Relaxed structures: amorphous Sb50Ge20Se30

A learned potential made each cell by melting and quenching, and DFT then relaxed it at 0 K.

A cell of the glass, with its volume free (20 Ge, 50 Sb and 30 Se atoms), relaxed in r2SCAN+rVV10:
100
Lattice="14.4689 0 0 0 14.4689 0 0 0 14.4689" pbc="T T T"
Se 10.847 5.651 0.206
Se 10.922 9.415 0.285
Sb 2.979 10.183 0.301
Sb 2.425 0.033 0.602
Se 14.398 4.468 0.667
Sb 7.143 7.35 0.677
Ge 6.331 1.268 0.982
Sb 8.017 3.323 1.001
Se 8.871 12.508 1.43
Se 5.687 11.009 1.535
Sb 2.976 7.548 1.603
Se 14.27 11.962 1.662
Sb 3.252 3.977 2.244
Sb 9.853 1.768 2.616
Se 13.613 8.152 2.563
Se 14.09 1.414 2.699
Sb 5.433 8.635 2.705
Sb 11.364 4.375 3.123
Sb 5.821 4.868 3.306
Sb 0.765 10.024 3.337
Ge 6.021 0.991 3.415
Se 9.48 6.22 3.39
Sb 3.353 12.253 3.416
Ge 14.037 13.579 3.355
Ge 13.246 6.389 4.245
Se 11.838 13.265 4.203
Se 5.489 13.378 4.445
Se 8.129 1.275 4.532
Sb 4.354 2.695 4.558
Sb 1.131 5.021 4.774
Sb 0.942 2.072 4.88
Se 1.353 13.282 4.943
Sb 7.273 8.356 5.242
Sb 2.736 7.996 5.347
Se 10.255 10.17 5.285
Sb 4.3 10.45 5.486
Se 11.612 4.054 5.71
Sb 5.174 6.427 5.714
Ge 14.14 10.169 5.828
Ge 12.086 11.58 5.886
Sb 9.205 6.281 5.953
Sb 10.991 1.568 6.209
Ge 13.226 7.92 6.245
Ge 10.849 8.32 6.708
Sb 13.694 0.966 6.935
Sb 7.75 3.479 7.32
Ge 0.973 4.827 7.422
Se 7.313 11.762 7.417
Sb 3.149 12.306 7.482
Ge 7.55 9.342 7.716
Ge 1.241 10.4 7.772
Sb 3.492 1.628 8.027
Se 11.418 12.538 7.986
Sb 2.43 8.045 8.243
Sb 6.338 1.177 8.28
Sb 3.492 4.512 8.334
Ge 13.925 3.139 8.398
Sb 14.254 6.983 8.474
Sb 9.998 2.341 8.843
Ge 5.335 11.473 8.843
Sb 6.578 5.646 8.875
Ge 9.671 8.879 8.922
Sb 11.787 4.672 8.964
Ge 13.609 13.115 9.037
Se 5.647 9.107 9.189
Se 8.99 6.627 9.645
Se 13.999 10.469 9.571
Sb 8.501 12.821 9.872
Se 0.214 2.708 10.629
Se 5.997 12.738 10.766
Sb 3.476 1.506 10.997
Se 12.427 14.008 11.023
Sb 6.348 1.737 11.109
Sb 2.136 12.861 11.056
Sb 3.187 4.353 11.211
Sb 1.656 9.952 11.163
Sb 8.977 10.274 11.192
Ge 13.267 4.629 11.311
Sb 6.095 4.573 11.505
Se 9.55 4.024 11.588
Se 11.5 7.447 11.566
Se 0.422 6.394 11.697
Ge 9.282 6.474 12.334
Sb 9.018 14.411 12.504
Sb 4.514 9.106 12.556
Sb 11.396 10.886 12.643
Sb 14.209 13.278 12.742
Se 3.624 12.979 13.208
Ge 9.47 2.461 13.38
Se 0.685 1.096 13.513
Se 0.538 9.908 13.487
Ge 12.543 4.19 13.689
Sb 4.636 6.498 13.912
Ge 12.125 7.559 13.872
Sb 6.951 10.035 13.85
Se 11.723 2.038 14.162
Sb 0.314 6.943 14.262
Sb 10.87 13.155 14.343
Sb 7.019 13.39 14.286
Sb 4.103 2.303 14.447

A cell of the glass, with its volume free (20 Ge, 50 Sb and 30 Se atoms), relaxed in r2SCAN+rVV10:
100
Lattice="14.3208 0 0 0 14.3208 0 0 0 14.3208" pbc="T T T"
Ge 8.749 3.518 0.026
Ge 4.292 9.034 0.297
Se 6.791 10.926 0.294
Sb 12.961 3.246 0.397
Se 6.219 0.572 0.762
Sb 2.748 11.954 0.94
Sb 10.989 5.344 1.009
Ge 12.717 7.416 0.964
Se 10.068 1.268 1.128
Se 5.385 6.887 1.134
Ge 0.881 13.851 1.408
Ge 0.595 4.791 1.548
Se 2.665 3.323 1.563
Ge 0.871 7.421 1.606
Se 7.166 3.975 1.857
Sb 11.456 9.508 2.041
Ge 8.212 0.089 2.081
Sb 8.588 11.738 2.051
Sb 12.797 12.959 2.2
Sb 9.145 7.833 2.669
Ge 3.271 6.86 2.781
Sb 1.325 10.073 2.755
Se 3.78 9.232 3.147
Sb 12.017 1.285 3.159
Sb 1.741 1.382 3.207
Ge 8.74 3.622 3.642
Sb 11.415 4.488 3.719
Sb 4.2 14.313 3.829
Se 0.028 4.698 3.905
Sb 6.922 8.64 4.426
Sb 6.687 11.489 4.445
Sb 7.796 1.189 4.459
Se 12.8 8.604 4.575
Sb 0.056 13.129 4.637
Sb 10.651 11.91 4.765
Sb 10.648 7.071 5.023
Se 2.898 12.28 5.004
Se 3.943 6.313 5.081
Sb 10.386 0.391 5.397
Sb 2.823 3.975 5.388
Se 7.863 5.236 5.394
Sb 13.998 1.564 5.637
Ge 4.464 0.939 6.362
Sb 13.995 6.895 6.38
Se 5.063 3.22 6.52
Sb 12.934 11.42 6.508
Sb 2.25 8.393 6.685
Sb 8.542 11.603 6.686
Sb 4.886 11.716 6.776
Sb 8.102 8.742 7.065
Se 11.34 4.187 7.238
Ge 6.475 13.929 7.155
Ge 8.98 4.362 7.286
Sb 2.004 0.586 7.455
Sb 1.187 4.426 7.797
Ge 12.416 1.316 7.985
Se 8.078 2.25 7.966
Sb 5.313 9.179 7.984
Se 11.269 9.068 8.287
Se 12.83 13.224 8.391
Ge 2.806 6.428 8.522
Se 1.038 10.024 8.475
Sb 13.607 8.117 9.004
Ge 10.1 1.448 9.102
Se 8.75 5.908 9.148
Sb 2.898 12.678 9.054
Se 5.134 5.963 9.186
Ge 11.207 5.187 9.613
Sb 5.388 14.056 9.612
Sb 2.07 2.413 9.668
Se 9.257 13.75 10.075
Sb 13.661 1.717 10.452
Ge 10.791 9.703 10.567
Ge 7.759 3.997 10.654
Se 2.184 7.258 10.686
Sb 4.314 10.314 10.663
Se 8.445 10.017 10.837
Se 10.251 3.126 10.981
Sb 12.695 11.576 11.027
Ge 4.348 6.517 11.419
Sb 5.265 1.945 11.47
Sb 1.608 13.575 11.482
Sb 6.144 12.326 11.758
Se 10.885 7.709 11.942
Sb 13.47 4.226 12.036
Sb 10.99 13.695 12.045
Se 5.516 8.516 12.175
Se 1.701 4.276 12.439
Se 7.642 5.559 12.723
Sb 13.406 7.782 12.702
Sb 1.888 10.925 12.699
Sb 7.643 1.211 12.978
Sb 4.068 14.065 13.012
Sb 8.721 9.399 13.425
Ge 2.424 2.201 13.604
Sb 5.247 4.982 13.575
Sb 13.453 10.55 13.61
Se 0.31 0.851 13.787
Se 2.093 7.866 13.889
Sb 10.534 11.569 14.162

A cell of the glass, with its volume free (20 Ge, 50 Sb and 30 Se atoms), relaxed in r2SCAN+rVV10:
100
Lattice="14.3487 0 0 0 14.3487 0 0 0 14.3487" pbc="T T T"
Se 1.515 2.294 0.138
Se 8.663 1.476 0.346
Sb 3.347 5.642 0.804
Ge 0.77 8.156 0.851
Se 9.55 12.061 0.85
Ge 0.8 0.254 1.122
Se 12.725 0.854 1.297
Se 5.699 4.586 1.538
Se 8.251 7.921 1.533
Sb 11.685 6.472 1.589
Se 2.961 11.44 1.675
Ge 8.604 14.059 1.9
Sb 6.778 10.045 2.084
Se 14.163 6.432 2.312
Se 6.345 13.428 2.316
Sb 1.83 3.75 2.428
Se 13.06 11.731 2.366
Ge 10.821 10.505 2.507
Sb 3.934 1.789 2.575
Sb 11.271 3.878 2.691
Se 4.917 8.359 2.867
Ge 3.365 10.041 3.561
Sb 2.104 14.042 3.554
Se 9.565 0.87 3.716
Sb 8.652 4.611 3.666
Se 3.178 5.793 3.987
Sb 11.602 8.016 4.011
Ge 5.554 4.969 4.186
Se 1.258 9.174 4.2
Sb 14.311 1.4 4.453
Ge 7.915 9.911 4.711
Se 9.951 11.299 4.709
Se 5.083 2.575 4.769
Ge 12.994 3.899 4.826
Sb 8.954 7.321 4.825
Sb 12.46 13.545 4.78
Se 4.457 11.302 5.259
Se 12.831 6.325 5.705
Sb 8.431 14.065 5.819
Ge 9.111 3.838 6.171
Ge 12.911 10.244 6.216
Se 14.287 12.292 6.153
Ge 1.877 8.581 6.436
Sb 2.331 5.912 6.545
Ge 11.379 2.954 6.585
Sb 3.227 0.228 6.794
Sb 0.99 1.908 7.146
Sb 7.283 2.079 7.065
Sb 11.021 0.364 7.206
Sb 5.228 6.195 7.183
Ge 3.446 10.35 7.236
Ge 7.516 10.084 7.26
Sb 8.751 6.112 7.546
Sb 11.472 7.24 7.807
Se 6.738 12.311 7.799
Se 14.335 9.017 7.867
Se 11.474 11.256 8.086
Sb 5.314 8.826 8.511
Sb 2.26 12.404 8.636
Sb 13.812 14.266 8.798
Ge 11.603 3.531 9
Sb 9.625 9.56 8.995
Sb 4.825 1.011 9.177
Sb 8.823 1.09 9.325
Sb 2.82 3.692 9.259
Sb 0.985 5.926 9.319
Ge 12.668 5.629 9.654
Sb 9.045 3.966 9.755
Sb 5.342 4.992 9.791
Ge 0.803 10.572 10.165
Sb 6.359 11.221 10.301
Sb 12.776 11.892 10.314
Ge 12.69 1.757 10.36
Sb 4.151 13.018 10.765
Sb 9.173 11.698 10.899
Sb 2.504 1.437 10.989
Sb 4.583 7.472 11.136
Sb 1.714 7.831 11.306
Se 8.119 7.619 11.462
Sb 11.848 8.928 11.602
Se 6.513 2.14 11.75
Se 11.153 0.617 11.883
Ge 9.53 5.65 11.867
Se 13.901 2.962 12.054
Sb 12.144 6.149 12.271
Sb 7.667 0.054 12.74
Ge 1.143 10.894 12.741
Se 3.689 4.566 12.813
Sb 9.281 9.577 12.913
Sb 4.268 2.063 13.242
Se 0.813 6.47 13.402
Sb 5.903 10.497 13.369
Se 0.631 13.278 13.351
Sb 11.853 2.442 13.627
Sb 13.276 9.793 13.938
Se 8.706 4.811 13.956
Sb 3.193 9.647 14.085
Sb 5.365 13.254 14.188
Sb 6.758 6.489 14.275
Sb 12.363 12.634 14.295

A cell of the glass, with its volume free (20 Ge, 50 Sb and 30 Se atoms), relaxed in r2SCAN+rVV10:
100
Lattice="14.3333 0 0 0 14.3333 0 0 0 14.3333" pbc="T T T"
Se 10.154 5.437 0.097
Sb 1.694 6.605 0.412
Se 13.473 0.869 0.627
Se 8.755 1.265 0.832
Ge 4.202 3.957 0.901
Ge 8.454 13.194 0.917
Sb 1.71 1.129 1.073
Se 5.038 1.745 1.19
Sb 12.446 4.886 1.207
Sb 4.824 9.66 1.418
Ge 5.667 5.85 1.591
Sb 12.417 8.089 1.71
Sb 1.989 10.531 1.872
Se 2.203 4.121 2.303
Sb 11.932 11.085 2.261
Ge 7.108 2.259 2.448
Se 8.514 9.517 2.474
Sb 11.407 2.126 2.651
Sb 8.032 5.152 2.767
Se 4.365 7.385 2.844
Sb 0.844 8.045 2.762
Ge 7.978 12.795 3.34
Sb 13.944 12.989 3.287
Se 4.207 12.829 3.574
Sb 6.384 10.688 3.725
Ge 8.821 7.569 3.825
Se 11.257 7.263 3.995
Ge 10.271 12.178 4.018
Sb 13.784 2.784 4.324
Sb 3.615 3.169 4.342
Ge 7.165 0.582 4.382
Ge 2.624 11.179 4.376
Sb 11.73 14.316 4.618
Sb 10.189 3.76 4.816
Sb 14.238 5.645 4.825
Se 6.575 4.892 4.922
Sb 1.8 1.075 5.055
Sb 4.724 0.128 5.566
Sb 13.605 9.215 5.795
Se 4.038 9.914 5.829
Sb 0.505 11.917 5.827
Ge 2.23 4.793 5.922
Sb 7.248 8.162 6.013
Sb 11.078 10.682 6.059
Sb 8.824 1.628 6.233
Ge 2.187 8.514 6.525
Sb 12.133 2.741 6.714
Se 3.802 6.499 6.711
Sb 8.352 5.503 6.774
Se 7.84 12.298 6.891
Ge 8.771 10.057 7.186
Se 4.956 2.793 7.294
Sb 13.159 5.332 7.514
Sb 12.045 12.766 7.705
Sb 3.655 12.992 7.807
Sb 1.102 1.371 7.948
Ge 1.101 4.028 7.967
Sb 7.333 3.185 8.311
Se 10.748 7.554 8.303
Sb 9.445 13.753 8.463
Sb 13.186 8.488 8.681
Se 2.314 8.882 9.004
Ge 3.307 6.733 9.08
Sb 5.699 11.583 9.128
Sb 3.723 1.281 9.165
Ge 10.564 3.245 9.749
Sb 9.556 9.516 9.666
Sb 12.06 10.952 9.933
Se 2.096 4.897 9.968
Se 11.886 1.149 10.126
Se 5.358 6.884 10.234
Sb 6.653 14.056 10.23
Se 1.377 11.865 10.574
Se 12.188 4.784 11.016
Se 8.464 5.826 11.086
Se 1.348 1.1 11.246
Sb 8.974 12.704 11.274
Sb 3.851 11.424 11.412
Se 9.079 2.237 11.555
Se 5.452 3.191 11.594
Sb 0.343 9.028 11.854
Se 11.265 8.43 12.044
Ge 10.573 6.142 12.15
Sb 7.425 10.424 12.155
Ge 4.257 6.584 12.381
Sb 4.766 13.982 12.424
Ge 11.128 1.078 12.49
Sb 0.184 13.071 12.591
Ge 3.583 4.162 12.83
Sb 7.596 4.053 12.885
Ge 1.485 2.608 13.039
Se 13.97 6.836 13.192
Sb 2.941 8.761 13.202
Sb 13.053 3.064 13.336
Se 6.265 6.796 13.775
Se 13.896 10.592 13.768
Sb 9.548 9.389 13.932
Sb 10.741 12.088 14.138
Sb 6.175 12.144 14.156
Se 2.234 13.183 14.202

A cell of the glass, with its volume free (20 Ge, 50 Sb and 30 Se atoms), relaxed in r2SCAN+rVV10:
100
Lattice="14.3988 0 0 0 14.3988 0 0 0 14.3988" pbc="T T T"
Sb 1.221 2.148 0.189
Se 6.946 7.644 0.738
Sb 5.339 0.392 0.825
Sb 9.633 4.34 0.824
Sb 11.448 14.297 1.34
Sb 11.657 6.386 1.66
Sb 1.382 12.445 1.679
Se 3.485 6.573 1.818
Ge 6.953 9.894 1.901
Sb 7.026 4.631 2.038
Sb 3.3 2.677 2.161
Se 9.504 9.887 2.224
Ge 10.002 2.045 2.265
Sb 7.289 1.768 2.444
Sb 3.511 10.669 2.392
Sb 14.147 0.756 2.816
Ge 2.311 8.337 3.028
Sb 13.466 3.615 3.122
Sb 14.106 7.899 3.089
Sb 12.545 10.764 3.143
Sb 9.863 7.649 3.612
Se 6.117 12.77 3.574
Sb 2.489 0.455 3.847
Sb 10.813 13.111 3.845
Sb 1.751 4.268 4.104
Se 6.704 9.262 4.323
Sb 0.45 11.714 4.569
Sb 5.7 0.692 4.707
Ge 8.335 11.292 4.928
Sb 9.835 2.067 4.978
Ge 11.512 9.213 5.055
Ge 5.016 11.065 5.115
Sb 13.143 14.052 5.246
Se 2.773 8.153 5.425
Sb 8.498 4.632 5.472
Sb 4.439 5.805 5.681
Sb 0.367 6.807 5.694
Sb 12.438 3.138 5.761
Sb 1.428 2.071 6.032
Se 6.243 3.522 6.029
Se 11.964 5.741 5.984
Se 9.993 10.14 6.676
Se 6.248 7.333 6.835
Ge 13.183 8.66 6.794
Se 6.813 11.495 7.011
Se 3.523 13.157 7.192
Se 13.983 10.844 7.329
Ge 11.676 12.065 7.388
Sb 6.103 13.955 7.449
Sb 3.71 2.34 7.784
Se 9.605 4.189 7.837
Se 9.35 0.03 8.159
Sb 3.383 5.147 8.345
Ge 12.007 5.665 8.508
Sb 0.506 5.429 8.754
Se 12.147 8.077 8.85
Se 13.975 14.082 8.764
Sb 7.973 2.372 8.877
Sb 2.838 8.825 8.857
Ge 6.337 6.926 9.177
Sb 4.04 11.489 9.211
Se 8.55 7.735 9.335
Sb 12.66 1.806 9.451
Se 11.279 11.505 9.834
Se 6.225 4.625 10.009
Ge 9.503 13.108 10.15
Ge 3.357 1.159 10.182
Ge 13.77 12.212 10.505
Sb 0.539 3.204 10.582
Se 7.842 11.471 10.614
Sb 2.155 13.2 10.583
Sb 0.815 7.599 10.684
Sb 6.009 0.883 10.899
Sb 4.807 8.313 10.882
Sb 9.592 3.148 11.214
Ge 8.671 7.201 11.628
Ge 12.266 0.902 11.945
Ge 7.708 4.929 11.91
Sb 3.098 6.191 11.906
Se 10.993 7.019 12.009
Sb 5.847 12.581 11.961
Ge 10.138 14.129 12.273
Ge 3.015 1.732 12.621
Sb 13.431 4.715 12.553
Se 13.769 13.604 12.583
Se 8.64 1.455 12.947
Se 3.114 13.665 13.044
Ge 5.378 2.109 13.192
Sb 7.795 9.19 13.21
Se 11.987 10.654 13.52
Se 12.304 2.603 13.644
Sb 1.013 10.765 13.669
Sb 5.805 4.666 13.782
Sb 3.866 10.146 13.978
Ge 2.844 7.672 14.162
Sb 10.537 8.583 14.163
Sb 9.931 12.251 14.187
Se 0.934 4.721 14.342
Se 7.043 13.013 14.282
Se 0.485 8.283 14.396

A cell of the glass, with its volume free (20 Ge, 50 Sb and 30 Se atoms), relaxed in r2SCAN+rVV10:
100
Lattice="14.3954 0 0 0 14.3954 0 0 0 14.3954" pbc="T T T"
Se 7.149 6.678 0.09
Se 13.038 13.432 0.271
Se 6.592 10.675 0.486
Sb 0.076 7.077 0.734
Se 9.236 12.894 0.658
Se 3.105 12.476 0.918
Ge 9.625 0.882 1.068
Sb 12.357 1.346 1.208
Se 1.479 2.062 1.369
Ge 7.433 4.647 1.38
Sb 10.449 9.386 1.438
Sb 11.458 6.682 1.696
Sb 4.862 3.954 1.795
Sb 6.044 8.082 1.97
Sb 0.447 13.276 2.424
Se 6.015 13.825 2.412
Sb 0.615 10.389 2.634
Sb 0.908 4.271 2.697
Sb 3.815 6.376 2.828
Ge 9.084 5.695 2.96
Ge 4.17 12.409 3.102
Se 9.314 0.826 3.508
Sb 12.3 10.158 3.475
Se 7.866 7.629 3.814
Se 8.334 11.123 3.796
Sb 3.696 1.404 3.887
Sb 12.653 3.727 3.936
Se 4.523 10.215 3.938
Ge 11.2 12.677 3.875
Ge 7.752 13.434 3.994
Se 13.204 14.063 4.276
Sb 6.82 3.264 4.594
Se 0.485 7.057 4.606
Sb 2.329 13.442 4.832
Sb 2.331 3.613 5.106
Sb 9.5 4.268 5.228
Ge 12.756 6.144 5.208
Sb 4.788 5.213 5.418
Ge 6.482 10.528 5.432
Sb 10.949 8.218 5.555
Sb 5.342 1.49 6.303
Sb 0.257 10.762 6.415
Se 11.068 12.443 6.382
Sb 6.603 13.288 6.354
Ge 13.121 2.768 6.47
Sb 1.855 8.294 6.734
Sb 8.989 6.478 7.018
Sb 9.268 10.624 6.955
Se 9.244 1.521 7.09
Sb 1.192 1.732 7.204
Ge 12.746 9.161 7.369
Sb 3.635 12.403 7.444
Sb 13.036 5.227 7.723
Sb 11.646 0.694 7.836
Sb 3.326 5.656 8.126
Ge 14.26 7.495 8.381
Se 6.386 8.534 8.534
Sb 7.899 2.923 8.796
Ge 10.716 5.802 8.913
Ge 10.981 9.886 8.89
Se 0.096 14.212 8.906
Sb 1.328 11.469 9.031
Sb 7.684 12.382 8.965
Sb 4.138 0.368 9.139
Sb 1.272 3.885 9.137
Ge 4.872 10.437 9.11
Se 2.797 9.141 9.45
Ge 10.202 13.445 9.504
Se 12.248 2.405 9.893
Se 4.967 5.028 9.976
Se 11.918 11.752 10.186
Sb 6.928 0.585 10.305
Ge 11.141 7.859 10.288
Sb 10.072 3.764 10.596
Sb 5.817 7.377 10.78
Sb 13.716 8.34 10.881
Ge 0.529 0.595 11.206
Sb 2.541 2.372 11.19
Se 8.022 6.043 11.15
Se 9.633 0.288 11.558
Se 8.589 11.119 11.733
Ge 3.747 13.713 11.671
Ge 12.488 0.758 11.911
Se 4.799 11.487 11.856
Se 1.525 13.088 12.284
Sb 9.547 7.855 12.409
Sb 5.838 2.567 12.507
Sb 13.771 5.984 12.531
Sb 10.822 12.274 12.82
Sb 7.155 12.693 13.256
Se 12.591 2.689 13.4
Sb 10.974 5.594 13.454
Se 4.569 0.598 13.641
Sb 1.618 3.727 13.609
Sb 4.233 4.909 13.553
Se 11.852 9.839 13.687
Sb 8.414 2.896 13.966
Sb 0.598 9.734 14.203
Ge 4.347 10.744 14.165
Se 3.167 8.726 14.345
